Relaxed structures from a DFT study of SiH2(NEt2)2 adsorbed on Mo(110), with half a layer of O in threefold hollows (2×1)

They can include metastable forms and reference structures, such as a clean host or a free molecule. Learned potentials proposed many of the starting structures, and made any amorphous part.

A slab (C8H22Mo104N2O13Si), relaxed in r2SCAN+rVV10 with the first 52 atoms held:
150
Lattice="13.7045 0 0 -5.4097 13.2607 0 0 0 32" pbc="T T F"
Mo 2.164 0.51 5
Mo 9.016 0.51 5
Mo -0.361 1.53 5
Mo 6.492 1.53 5
Mo 3.967 2.55 5
Mo 10.819 2.55 5
Mo 1.443 3.57 5
Mo 8.295 3.57 5
Mo -1.082 4.59 5
Mo 5.77 4.59 5
Mo 3.246 5.61 5
Mo 10.098 5.61 5
Mo 0.721 6.63 5
Mo 7.574 6.63 5
Mo -1.803 7.65 5
Mo 5.049 7.65 5
Mo 2.525 8.671 5
Mo 9.377 8.671 5
Mo 0 9.691 5
Mo 6.852 9.691 5
Mo -2.525 10.711 5
Mo 4.328 10.711 5
Mo 1.803 11.731 5
Mo 8.655 11.731 5
Mo -0.721 12.751 5
Mo 6.131 12.751 5
Mo 0 0 7.223
Mo 6.852 0 7.223
Mo 4.328 1.02 7.223
Mo 11.18 1.02 7.223
Mo 1.803 2.04 7.223
Mo 8.655 2.04 7.223
Mo -0.721 3.06 7.223
Mo 6.131 3.06 7.223
Mo 3.606 4.08 7.223
Mo 10.459 4.08 7.223
Mo 1.082 5.1 7.223
Mo 7.934 5.1 7.223
Mo -1.443 6.12 7.223
Mo 5.41 6.12 7.223
Mo 2.885 7.14 7.223
Mo 9.737 7.14 7.223
Mo 0.361 8.161 7.223
Mo 7.213 8.161 7.223
Mo -2.164 9.181 7.223
Mo 4.688 9.181 7.223
Mo 2.164 10.201 7.223
Mo 9.016 10.201 7.223
Mo -0.361 11.221 7.223
Mo 6.492 11.221 7.223
Mo -2.885 12.241 7.223
Mo 3.967 12.241 7.223
Mo 2.19 0.511 9.427
Mo -0.327 1.523 9.411
Mo 10.846 2.551 9.43
Mo 8.322 3.572 9.434
Mo 5.793 4.597 9.433
Mo 3.269 5.619 9.427
Mo 9.401 8.673 9.427
Mo 6.874 9.694 9.43
Mo 4.353 10.713 9.431
Mo 1.826 11.736 9.425
Mo -0.698 12.758 9.421
Mo 9.027 0.511 9.485
Mo 6.507 1.536 9.483
Mo 3.979 2.556 9.483
Mo 1.455 3.571 9.469
Mo -1.071 4.593 9.515
Mo 10.124 5.607 9.493
Mo 0.725 6.628 9.453
Mo 7.59 6.632 9.483
Mo -1.775 7.642 9.46
Mo 5.064 7.65 9.485
Mo 2.535 8.675 9.479
Mo 0.011 9.692 9.48
Mo -2.51 10.709 9.477
Mo 8.669 11.727 9.483
Mo 6.143 12.746 9.483
Mo 0.132 0.019 11.639
Mo 11.356 1.028 11.624
Mo -0.705 3.039 11.646
Mo 6.279 3.09 11.639
Mo 3.741 4.117 11.638
Mo 1.227 5.134 11.611
Mo 9.879 7.168 11.614
Mo 7.346 8.188 11.634
Mo 4.818 9.213 11.636
Mo 2.303 10.232 11.63
Mo -0.226 11.266 11.62
Mo -2.741 12.284 11.618
Mo 6.825 0.016 11.687
Mo 4.303 1.032 11.69
Mo 1.795 2.042 11.675
Mo 8.787 2.07 11.65
Mo 10.455 4.105 11.685
Mo 7.913 5.104 11.697
Mo 5.374 6.127 11.698
Mo 2.852 7.149 11.688
Mo 0.323 8.185 11.692
Mo -2.197 9.215 11.686
Mo 8.973 10.212 11.69
Mo 6.454 11.232 11.695
Mo 3.934 12.253 11.692
Mo -1.313 6.265 11.838
H 10.27 2.378 12.729
O 8.44 0.436 12.823
O 5.953 1.482 12.819
O 3.439 2.506 12.809
O 0.906 3.477 12.792
O 9.538 5.555 12.834
O 7.036 6.573 12.812
O 4.509 7.599 12.815
O 1.977 8.618 12.815
O -0.55 9.67 12.817
O -3.077 10.689 12.799
O 8.119 11.686 12.817
O 5.572 12.672 12.829
O -1.629 4.364 13.045
H -3.308 8.615 14.056
N -1.412 6.513 14.486
H 0.647 6.885 14.474
H 9.895 3.937 14.648
Si -1.161 4.757 14.601
H -0.332 8.319 14.65
H 10.228 6.286 14.788
H 0.27 4.565 14.857
H 10.543 1.483 14.964
C -0.235 7.285 14.982
C -3.045 8.357 15.086
C -2.67 6.899 15.196
H 8.885 1.878 15.412
H -2.254 9.036 15.404
C 10.246 3.536 15.602
C 9.931 2.049 15.671
N 11.676 3.838 15.72
H 9.774 8.553 15.694
H -2.571 6.62 16.252
H 9.682 4.073 16.376
C -0.019 7.238 16.487
H 10.097 1.641 16.669
H 0.92 7.74 16.725
H -0.299 3.563 16.839
C 12.34 3.334 16.923
H 0.052 6.21 16.855
H 12.265 2.242 16.95
H -0.813 7.744 17.038
C 11.792 3.921 18.216
H -1.839 5.011 18.213
H 10.745 3.653 18.369
H -1.348 3.542 19.07

The free adsorbate (C8H22N2Si), relaxed in r2SCAN+rVV10:
33
C8H22N2Si
Si 0.111 0.132 -1.339
H -0.863 -0.415 -2.324
H 1.217 0.858 -2.025
C 0.021 3.403 0.269
C -0.214 1.953 0.682
N -0.853 1.15 -0.353
C -2.29 1.324 -0.498
C -3.099 0.595 0.57
H 0.666 3.449 -0.609
H -0.917 3.904 0.024
H 0.496 3.964 1.077
H 0.744 1.486 0.935
H -0.812 1.921 1.602
H -2.54 2.392 -0.484
H -2.583 0.958 -1.485
H -2.826 0.923 1.574
H -2.925 -0.481 0.511
H -4.168 0.778 0.44
C 0.127 -1.681 1.826
C 0.16 -2.031 0.342
N 0.928 -1.087 -0.459
C 2.368 -1.29 -0.472
C 2.823 -2.406 -1.408
H -0.354 -0.713 1.974
H 1.135 -1.627 2.241
H -0.428 -2.433 2.392
H 0.56 -3.043 0.206
H -0.866 -2.062 -0.041
H 2.846 -0.354 -0.774
H 2.717 -1.498 0.547
H 2.353 -3.357 -1.151
H 2.557 -2.168 -2.439
H 3.905 -2.543 -1.353

A slab (C8H22Mo104N2O13Si), relaxed in rev-vdW-DF2 with the first 52 atoms held:
150
Lattice="13.7223 0 0 -5.4167 13.278 0 0 0 32.0416" pbc="T T F"
Mo 2.167 0.511 5.007
Mo 9.028 0.511 5.007
Mo -0.361 1.532 5.007
Mo 6.5 1.532 5.007
Mo 3.972 2.553 5.007
Mo 10.833 2.553 5.007
Mo 1.445 3.575 5.007
Mo 8.306 3.575 5.007
Mo -1.083 4.596 5.007
Mo 5.778 4.596 5.007
Mo 3.25 5.617 5.007
Mo 10.111 5.617 5.007
Mo 0.722 6.639 5.007
Mo 7.584 6.639 5.007
Mo -1.805 7.66 5.007
Mo 5.056 7.66 5.007
Mo 2.528 8.682 5.007
Mo 9.389 8.682 5.007
Mo 0 9.704 5.007
Mo 6.861 9.704 5.007
Mo -2.528 10.725 5.007
Mo 4.334 10.725 5.007
Mo 1.805 11.746 5.007
Mo 8.666 11.746 5.007
Mo -0.722 12.768 5.007
Mo 6.139 12.768 5.007
Mo 0 0 7.232
Mo 6.861 0 7.232
Mo 4.334 1.021 7.232
Mo 11.195 1.021 7.232
Mo 1.805 2.043 7.232
Mo 8.666 2.043 7.232
Mo -0.722 3.064 7.232
Mo 6.139 3.064 7.232
Mo 3.611 4.085 7.232
Mo 10.473 4.085 7.232
Mo 1.083 5.107 7.232
Mo 7.944 5.107 7.232
Mo -1.445 6.128 7.232
Mo 5.417 6.128 7.232
Mo 2.889 7.149 7.232
Mo 9.75 7.149 7.232
Mo 0.361 8.172 7.232
Mo 7.222 8.172 7.232
Mo -2.167 9.193 7.232
Mo 4.694 9.193 7.232
Mo 2.167 10.214 7.232
Mo 9.028 10.214 7.232
Mo -0.362 11.236 7.232
Mo 6.5 11.236 7.232
Mo -2.889 12.257 7.232
Mo 3.972 12.257 7.232
Mo 2.195 0.517 9.442
Mo -0.329 1.528 9.436
Mo 10.86 2.558 9.441
Mo 8.332 3.582 9.441
Mo 5.805 4.603 9.442
Mo 3.279 5.624 9.436
Mo -1.783 7.66 9.449
Mo 9.414 8.683 9.443
Mo 6.887 9.707 9.444
Mo 4.359 10.728 9.444
Mo 1.834 11.75 9.444
Mo -0.694 12.773 9.441
Mo 9.042 0.513 9.495
Mo 6.515 1.535 9.496
Mo 3.987 2.557 9.499
Mo 1.46 3.575 9.49
Mo -1.071 4.586 9.495
Mo 10.139 5.616 9.506
Mo 0.735 6.64 9.454
Mo 7.599 6.641 9.501
Mo 5.07 7.662 9.496
Mo 2.535 8.68 9.5
Mo 0.012 9.705 9.495
Mo -2.515 10.727 9.491
Mo 8.681 11.744 9.496
Mo 6.152 12.768 9.496
Mo 0.143 0.026 11.647
Mo 11.339 1.042 11.641
Mo 8.815 2.07 11.647
Mo 6.288 3.092 11.65
Mo 3.758 4.113 11.648
Mo 1.237 5.122 11.623
Mo -0.211 11.273 11.641
Mo -2.746 12.29 11.646
Mo 6.84 0.015 11.708
Mo 4.309 1.033 11.71
Mo 1.783 2.049 11.703
Mo -0.749 3.077 11.692
Mo 10.456 4.097 11.706
Mo 7.924 5.116 11.711
Mo 5.397 6.141 11.703
Mo -1.322 6.199 11.741
Mo 2.867 7.16 11.699
Mo 9.9 7.173 11.654
Mo 0.347 8.195 11.703
Mo 7.365 8.199 11.653
Mo -2.191 9.218 11.694
Mo 4.84 9.217 11.652
Mo 2.317 10.245 11.653
Mo 8.999 10.224 11.708
Mo 6.475 11.242 11.707
Mo 3.948 12.265 11.71
O 8.49 0.455 12.84
O 5.962 1.479 12.841
O 3.432 2.5 12.842
O 0.898 3.509 12.83
O 7.045 6.584 12.843
O 4.51 7.596 12.844
O -0.553 9.663 12.834
O -3.075 10.687 12.836
O 8.126 11.69 12.84
O 5.599 12.708 12.839
O -1.641 4.468 12.868
O 9.564 5.555 12.853
O 1.985 8.622 12.851
H -0.675 6.907 13.439
H 2.812 5.187 14.195
H -2.805 8.29 14.371
H -2.13 5.664 15.028
Si -0.927 6.526 15.032
H -2.257 9.778 15.119
C 2.953 5.498 15.246
H 1.757 7.284 15.167
H 1.121 9.486 15.232
H 3.872 6.099 15.298
C -2.472 8.72 15.339
H 1.072 3.672 15.428
H -0.208 10.628 15.497
N 0.458 5.688 15.551
H -0.651 3.921 15.662
C 1.77 6.332 15.724
H 3.102 4.587 15.844
N -1.241 8.037 15.756
C 0.339 4.285 15.978
H 9.224 9.13 15.984
C 0.443 9.895 15.994
C 10.111 8.59 16.347
H 9.839 7.535 16.495
C -0.37 8.786 16.664
H 1.042 10.429 16.747
H 1.933 6.594 16.788
H 0.301 8.074 17.166
H -3.334 9.015 17.323
C 0.502 4.102 17.485
H -1.002 9.22 17.46
H 0.388 3.041 17.752
H 1.495 4.426 17.83
H -0.256 4.68 18.035

A slab (C8H22Mo104N2O13Si), relaxed in vdW-DF2 with the first 52 atoms held:
150
Lattice="14.0718 0 0 -5.5546 13.6161 0 0 0 32.8576" pbc="T T F"
Mo 2.222 0.524 5.134
Mo 9.258 0.524 5.134
Mo -0.371 1.571 5.134
Mo 6.666 1.571 5.134
Mo 4.073 2.618 5.134
Mo 11.109 2.618 5.134
Mo 1.482 3.666 5.134
Mo 8.517 3.666 5.134
Mo -1.111 4.713 5.134
Mo 5.925 4.713 5.134
Mo 3.333 5.76 5.134
Mo 10.369 5.76 5.134
Mo 0.74 6.808 5.134
Mo 7.777 6.808 5.134
Mo -1.851 7.855 5.134
Mo 5.184 7.855 5.134
Mo 2.593 8.903 5.134
Mo 9.628 8.903 5.134
Mo 0 9.951 5.134
Mo 7.036 9.951 5.134
Mo -2.593 10.998 5.134
Mo 4.444 10.998 5.134
Mo 1.851 12.045 5.134
Mo 8.887 12.045 5.134
Mo -0.74 13.093 5.134
Mo 6.295 13.093 5.134
Mo 0 0 7.417
Mo 7.036 0 7.417
Mo 4.444 1.047 7.417
Mo 11.48 1.047 7.417
Mo 1.851 2.095 7.417
Mo 8.887 2.095 7.417
Mo -0.74 3.142 7.417
Mo 6.295 3.142 7.417
Mo 3.703 4.189 7.417
Mo 10.739 4.189 7.417
Mo 1.111 5.237 7.417
Mo 8.147 5.237 7.417
Mo -1.482 6.284 7.417
Mo 5.555 6.284 7.417
Mo 2.962 7.331 7.417
Mo 9.998 7.331 7.417
Mo 0.371 8.38 7.417
Mo 7.406 8.38 7.417
Mo -2.222 9.427 7.417
Mo 4.814 9.427 7.417
Mo 2.222 10.474 7.417
Mo 9.258 10.474 7.417
Mo -0.371 11.522 7.417
Mo 6.666 11.522 7.417
Mo -2.962 12.569 7.417
Mo 4.073 12.569 7.417
Mo 2.252 0.527 9.686
Mo 9.269 0.524 9.738
Mo -0.336 1.564 9.675
Mo 6.676 1.573 9.74
Mo 4.084 2.62 9.743
Mo 11.136 2.62 9.681
Mo 1.494 3.662 9.736
Mo 8.543 3.673 9.681
Mo -1.101 4.7 9.737
Mo 5.951 4.721 9.684
Mo 3.361 5.767 9.68
Mo 10.392 5.755 9.745
Mo 0.75 6.804 9.694
Mo 7.789 6.808 9.744
Mo -1.824 7.851 9.69
Mo 5.196 7.855 9.74
Mo 2.597 8.899 9.741
Mo 9.652 8.906 9.68
Mo 0.01 9.949 9.736
Mo 7.062 9.955 9.684
Mo -2.583 10.996 9.739
Mo 4.468 11.001 9.685
Mo 8.899 12.04 9.741
Mo 1.88 12.05 9.685
Mo -0.713 13.098 9.687
Mo 6.305 13.091 9.739
Mo 0.156 0.041 11.945
Mo 11.636 1.079 11.936
Mo 9.043 2.141 11.945
Mo 6.453 3.186 11.949
Mo 3.855 4.234 11.945
Mo 1.263 5.274 11.929
Mo 10.155 7.378 11.931
Mo 4.969 9.468 11.949
Mo -0.21 11.575 11.944
Mo 6.988 0.01 12.013
Mo 4.392 1.054 12.018
Mo 1.802 2.098 12.013
Mo -0.791 3.144 11.991
Mo 10.694 4.193 12.003
Mo 8.098 5.242 12.014
Mo 5.507 6.29 12.012
Mo 2.914 7.336 12.004
Mo 0.331 8.407 11.993
Mo 7.556 8.424 11.951
Mo -2.269 9.453 11.991
Mo 2.379 10.524 11.951
Mo 9.205 10.479 12.012
Mo 6.616 11.523 12.013
Mo -2.811 12.617 11.954
Mo 4.022 12.573 12.014
Mo -1.347 6.391 12.058
O 8.698 0.481 13.136
O 6.104 1.528 13.138
O 3.512 2.582 13.139
O 0.914 3.619 13.131
O 9.798 5.711 13.139
O 7.217 6.769 13.142
O 4.619 7.808 13.139
O 2.024 8.855 13.141
O -0.571 9.905 13.131
O -3.158 10.957 13.142
O 8.325 11.998 13.138
O 5.733 13.043 13.135
O -1.688 4.572 13.15
H -1.248 7.01 13.995
H 2.461 5.94 14.739
H 10.347 7.921 14.86
H 11.659 5.534 15.514
Si -1.446 6.641 15.525
H -3.467 9.532 15.495
H 1.047 7.904 15.571
C 2.576 6.397 15.727
H 3.346 7.168 15.654
H -0.095 9.975 15.738
C 10.591 8.473 15.775
H -1.628 10.818 15.948
H 1.067 4.251 16.119
N 0.074 6.125 16.123
C 1.256 7.03 16.196
N -2.129 8.054 16.234
H -0.657 4.179 16.395
H 2.932 5.623 16.411
H 8.516 8.527 16.412
C -0.857 10.248 16.471
C 0.244 4.743 16.647
C 9.481 8.202 16.809
H 9.42 7.136 17.035
H 1.389 7.403 17.221
C -1.445 8.995 17.154
H -0.403 10.9 17.222
H -0.656 8.449 17.674
H 9.662 8.743 17.741
H -2.163 9.303 17.923
C 0.475 4.688 18.169
H 0.578 3.65 18.494
H 1.385 5.219 18.458
H -0.365 5.136 18.704

A slab (C8H22Mo104N2O13Si), relaxed in rev-vdW-DF2 with the first 52 atoms held:
150
Lattice="13.7223 0 0 -5.4167 13.278 0 0 0 32.0416" pbc="T T F"
Mo 2.167 0.511 5.007
Mo 9.028 0.511 5.007
Mo -0.361 1.532 5.007
Mo 6.5 1.532 5.007
Mo 3.972 2.553 5.007
Mo 10.833 2.553 5.007
Mo 1.445 3.575 5.007
Mo 8.306 3.575 5.007
Mo -1.083 4.596 5.007
Mo 5.778 4.596 5.007
Mo 3.25 5.617 5.007
Mo 10.111 5.617 5.007
Mo 0.722 6.639 5.007
Mo 7.584 6.639 5.007
Mo -1.805 7.66 5.007
Mo 5.056 7.66 5.007
Mo 2.528 8.682 5.007
Mo 9.389 8.682 5.007
Mo 0 9.704 5.007
Mo 6.861 9.704 5.007
Mo -2.528 10.725 5.007
Mo 4.334 10.725 5.007
Mo 1.805 11.746 5.007
Mo 8.666 11.746 5.007
Mo -0.722 12.768 5.007
Mo 6.139 12.768 5.007
Mo 0 0 7.232
Mo 6.861 0 7.232
Mo 4.334 1.021 7.232
Mo 11.195 1.021 7.232
Mo 1.805 2.043 7.232
Mo 8.666 2.043 7.232
Mo -0.722 3.064 7.232
Mo 6.139 3.064 7.232
Mo 3.611 4.085 7.232
Mo 10.473 4.085 7.232
Mo 1.083 5.107 7.232
Mo 7.944 5.107 7.232
Mo -1.445 6.128 7.232
Mo 5.417 6.128 7.232
Mo 2.889 7.149 7.232
Mo 9.75 7.149 7.232
Mo 0.361 8.172 7.232
Mo 7.222 8.172 7.232
Mo -2.167 9.193 7.232
Mo 4.694 9.193 7.232
Mo 2.167 10.214 7.232
Mo 9.028 10.214 7.232
Mo -0.362 11.236 7.232
Mo 6.5 11.236 7.232
Mo -2.889 12.257 7.232
Mo 3.972 12.257 7.232
Mo 2.191 0.515 9.446
Mo -0.329 1.535 9.439
Mo 10.861 2.549 9.447
Mo 5.809 4.598 9.447
Mo 3.278 5.626 9.438
Mo 0.747 6.641 9.446
Mo -1.777 7.664 9.431
Mo 9.413 8.682 9.449
Mo 6.885 9.712 9.441
Mo 4.362 10.727 9.445
Mo 1.829 11.749 9.44
Mo -0.699 12.77 9.438
Mo 9.035 0.509 9.505
Mo 6.513 1.535 9.499
Mo 3.984 2.553 9.497
Mo 1.456 3.576 9.495
Mo 8.333 3.577 9.451
Mo -1.069 4.599 9.493
Mo 10.12 5.621 9.491
Mo 7.602 6.636 9.499
Mo 5.072 7.661 9.496
Mo 2.542 8.685 9.494
Mo 0.012 9.703 9.494
Mo -2.518 10.724 9.493
Mo 8.678 11.746 9.501
Mo 6.151 12.768 9.499
Mo 3.749 4.124 11.646
Mo 9.934 7.157 11.617
Mo 7.355 8.207 11.641
Mo 2.305 10.238 11.647
Mo -0.229 11.255 11.646
Mo -2.734 12.281 11.644
Mo 0.135 0.032 11.662
Mo 6.837 0.006 11.702
Mo 4.311 1.032 11.704
Mo 11.379 1.037 11.653
Mo 1.795 2.052 11.707
Mo 8.783 2.073 11.673
Mo -0.718 3.083 11.698
Mo 6.312 3.092 11.666
Mo 10.479 4.121 11.697
Mo 1.254 5.131 11.65
Mo 7.924 5.112 11.727
Mo -1.311 6.147 11.652
Mo 5.393 6.14 11.702
Mo 2.865 7.16 11.704
Mo 0.339 8.173 11.695
Mo -2.201 9.19 11.696
Mo 4.835 9.224 11.65
Mo 8.99 10.234 11.709
Mo 6.472 11.255 11.71
Mo 3.944 12.269 11.707
O 5.952 1.461 12.841
H 10.263 2.437 12.778
O 3.448 2.51 12.837
O 0.915 3.514 12.844
O 7.037 6.598 12.833
O 4.515 7.598 12.838
O 1.982 8.623 12.837
O -0.553 9.634 12.834
O -3.082 10.663 12.835
O 8.128 11.701 12.85
O 8.452 0.428 12.851
O -1.61 4.526 12.853
O 5.579 12.691 12.85
O 9.494 5.545 13.087
H 5.991 4.097 14.21
H 9.567 8.084 14.282
H -2.418 8.392 14.333
H -0.391 6.236 14.648
Si 9.649 5.345 14.801
C -3.271 8.027 14.946
H 10.317 4.038 15
H 8.094 3.17 15.337
C 6.042 3.828 15.282
N 10.658 6.631 15.315
H 5.684 2.794 15.383
H 6.376 6.471 15.429
H -0.519 7.85 15.398
N 8.103 5.253 15.522
C -0.574 6.769 15.595
H 7.895 7.331 15.567
H -3.677 10.002 15.714
C 7.471 3.954 15.798
H 5.342 4.488 15.815
C 7.358 6.444 15.934
C -3.471 8.997 16.11
C -1.919 6.352 16.191
H 0.241 6.517 16.289
H -1.905 5.269 16.392
H 9.41 8.688 16.747
H -2.571 9.064 16.737
H 7.479 3.751 16.887
H -2.061 6.845 17.171
C 7.178 6.553 17.447
H 6.644 7.482 17.699
H 6.591 5.715 17.85
H 8.153 6.561 17.956

A slab (C8H22Mo104N2O13Si), relaxed in vdW-DF2 with the first 52 atoms held:
150
Lattice="14.0718 0 0 -5.5546 13.6161 0 0 0 32.8576" pbc="T T F"
Mo 2.222 0.524 5.134
Mo 9.258 0.524 5.134
Mo -0.371 1.571 5.134
Mo 6.666 1.571 5.134
Mo 4.073 2.618 5.134
Mo 11.109 2.618 5.134
Mo 1.482 3.666 5.134
Mo 8.517 3.666 5.134
Mo -1.111 4.713 5.134
Mo 5.925 4.713 5.134
Mo 3.333 5.76 5.134
Mo 10.369 5.76 5.134
Mo 0.74 6.808 5.134
Mo 7.777 6.808 5.134
Mo -1.851 7.855 5.134
Mo 5.184 7.855 5.134
Mo 2.593 8.903 5.134
Mo 9.628 8.903 5.134
Mo 0 9.951 5.134
Mo 7.036 9.951 5.134
Mo -2.593 10.998 5.134
Mo 4.444 10.998 5.134
Mo 1.851 12.045 5.134
Mo 8.887 12.045 5.134
Mo -0.74 13.093 5.134
Mo 6.295 13.093 5.134
Mo 0 0 7.417
Mo 7.036 0 7.417
Mo 4.444 1.047 7.417
Mo 11.48 1.047 7.417
Mo 1.851 2.095 7.417
Mo 8.887 2.095 7.417
Mo -0.74 3.142 7.417
Mo 6.295 3.142 7.417
Mo 3.703 4.189 7.417
Mo 10.739 4.189 7.417
Mo 1.111 5.237 7.417
Mo 8.147 5.237 7.417
Mo -1.482 6.284 7.417
Mo 5.555 6.284 7.417
Mo 2.962 7.331 7.417
Mo 9.998 7.331 7.417
Mo 0.371 8.38 7.417
Mo 7.406 8.38 7.417
Mo -2.222 9.427 7.417
Mo 4.814 9.427 7.417
Mo 2.222 10.474 7.417
Mo 9.258 10.474 7.417
Mo -0.371 11.522 7.417
Mo 6.666 11.522 7.417
Mo -2.962 12.569 7.417
Mo 4.073 12.569 7.417
Mo 2.245 0.526 9.69
Mo 9.262 0.518 9.75
Mo -0.337 1.575 9.677
Mo 6.676 1.571 9.738
Mo 4.082 2.616 9.742
Mo 11.137 2.611 9.691
Mo 1.491 3.664 9.737
Mo 8.548 3.669 9.692
Mo -1.1 4.713 9.735
Mo 5.957 4.713 9.692
Mo 3.362 5.77 9.678
Mo 10.372 5.76 9.74
Mo 0.766 6.808 9.688
Mo 7.792 6.801 9.745
Mo -1.822 7.86 9.667
Mo 5.197 7.853 9.738
Mo 2.603 8.904 9.737
Mo 9.651 8.9 9.692
Mo 0.009 9.947 9.735
Mo 7.06 9.959 9.681
Mo -2.585 10.995 9.734
Mo 4.473 11 9.686
Mo 1.874 12.047 9.681
Mo 8.895 12.041 9.746
Mo -0.718 13.095 9.678
Mo 6.306 13.092 9.745
Mo 11.687 1.078 11.95
Mo 3.841 4.247 11.949
Mo 1.302 5.273 11.948
Mo -1.35 6.317 11.946
Mo 10.206 7.344 11.915
Mo 7.542 8.434 11.94
Mo 4.967 9.473 11.946
Mo 2.37 10.511 11.945
Mo -0.235 11.555 11.944
Mo -2.791 12.6 11.943
Mo 0.131 0.049 11.962
Mo 6.987 -0.001 12.002
Mo 4.396 1.05 12.009
Mo 1.816 2.094 12.012
Mo 9 2.146 11.974
Mo -0.752 3.159 11.996
Mo 6.497 3.175 11.956
Mo 10.724 4.224 12.004
Mo 8.112 5.24 12.044
Mo 5.506 6.288 12.01
Mo 2.915 7.338 12.008
Mo 0.322 8.372 11.997
Mo -2.282 9.414 11.994
Mo 9.192 10.487 12.015
Mo 6.612 11.534 12.014
Mo 4.018 12.574 12.013
O 8.656 0.447 13.146
O 6.089 1.506 13.136
H 10.488 2.506 13.092
O 3.532 2.591 13.132
O 0.932 3.611 13.142
O -1.652 4.653 13.147
O 7.211 6.785 13.13
O 4.621 7.801 13.135
O 2.022 8.854 13.133
O -0.582 9.885 13.128
O -3.171 10.935 13.132
O 8.33 12.014 13.148
O 5.708 13.02 13.147
O 9.727 5.697 13.449
H 6.16 3.93 14.76
H 9.752 8.282 14.764
H -2.613 8.643 14.935
Si 9.867 5.482 15.172
H -0.532 6.272 15.159
H 10.579 4.211 15.367
C 10.594 8.218 15.462
H 8.413 3.201 15.75
C 6.313 3.698 15.819
H 6.478 6.39 15.845
N 10.831 6.787 15.76
H -0.644 7.918 15.813
N 8.296 5.295 15.861
H 7.921 7.36 15.871
H 6.057 2.648 15.969
C -0.718 6.857 16.064
C 7.775 3.948 16.229
C 7.477 6.455 16.29
H -4.007 10.124 16.334
H 5.613 4.306 16.396
C -2.093 6.495 16.662
C 10.286 9.111 16.681
H 0.072 6.631 16.784
H -2.108 5.428 16.893
H 9.427 8.738 17.241
H 7.871 3.789 17.312
H -2.933 9.173 17.359
H -2.229 7.019 17.616
C 7.365 6.601 17.82
H 6.795 7.5 18.068
H 6.853 5.749 18.271
H 8.355 6.682 18.275
